Crystal record: V3Co2Ga3 (P-62m)

V3Co2Ga3 was modelled from Ti3Co2Ga3 (P-62m; itself a constructed crystal) by replacing Ti by V.

How was it computed?
Structure relaxed by r2SCAN in the program VASP. Relaxed separately: PBEsol (VASP) and the machine-learned potential PET-OMat-S.

Computing times, on virtual CPUs of a shared Intel Xeon server
Method | k-points | One run
r2SCAN (VASP) | 7×7×13 | not given
r2SCAN (GPAW) | 7×7×13 | 1.7 min on 8 CPUs
PBEsol (VASP) | 7×7×13 | not given
PET-OMat-S | n/a | under 1 s on 1 CPU
One run is the wall time to compute the 8-atom cell from scratch, at fixed geometry with those k-points, plus any analysis of its bands, orbitals and charges, which differs between methods.

The properties listed below are for a state with no moment on Co. The density of states is a broadened average over interpolated bands, and can be 20% or more from the value at the Fermi level itself.

Where are the atoms?
The crystal is hexagonal (P-62m). Its primitive cell in extended XYZ format, in Å:
8
Lattice="6.6838 0 0 -3.3419 5.7883 0 0 0 2.6815" pbc="T T T"
V 2.662 0 0
V 2.011 3.483 0
V -1.331 2.305 0
Co 0 3.859 1.341
Co 3.342 1.929 1.341
Ga 5.06 0 1.341
Ga 0.812 1.406 1.341
Ga -2.53 4.382 1.341

What does the calculation predict?
Property | Method and value
Formation energy (eV/atom) | r2SCAN gives −0.181, PBEsol gives −0.250, PET-OMat-S gives −0.219
Volume per atom (Å³) | r2SCAN gives 12.97, PBEsol gives 12.79, PET-OMat-S gives 13.29
Bulk modulus (GPa) | PET-OMat-S gives 163
Density of states at E_F (states/eV per atom) | r2SCAN gives 0.75, PBEsol gives 0.82

It has no band gap in r2SCAN, and the states at the Fermi level are mainly V d and Co d.

What is known of its stability?
At 0 K, PET-OMat-S finds no imaginary vibration in a supercell of 32 atoms.